Relaxed crystal structures

LiScS2 (P4/mmm), relaxed in r2SCAN:
{"group": "P4/mmm", "cell": {"a": 3.722, "c": 5.03}, "sites": [["Sc", "1a", 0, 0, 0], ["Li", "1d", 0.5, 0.5, 0.5], ["S", "1b", 0, 0, 0.5], ["S", "1c", 0.5, 0.5, 0]]}

LiScS2 (P2/m), relaxed in r2SCAN:
{"group": "P2/m", "cell": {"a": 6.42, "b": 3.696, "c": 15.174, "beta": 97.45}, "sites": [["Sc", "1a", 0, 0, 0], ["Sc", "2n", 0.9001, 0.5, 0.2008], ["Sc", "2m", 0.7868, 0, 0.4015], ["Li", "1e", 0.5, 0.5, 0], ["Li", "2m", 0.3937, 0, 0.1996], ["Li", "2n", 0.3091, 0.5, 0.4033], ["S", "2n", 0.1907, 0.5, 0.0986], ["S", "2m", 0.7081, 0, 0.1018], ["S", "2m", 0.0836, 0, 0.2993], ["S", "2n", 0.6079, 0.5, 0.3031], ["S", "1f", 0, 0.5, 0.5], ["S", "1g", 0.5, 0, 0.5]]}
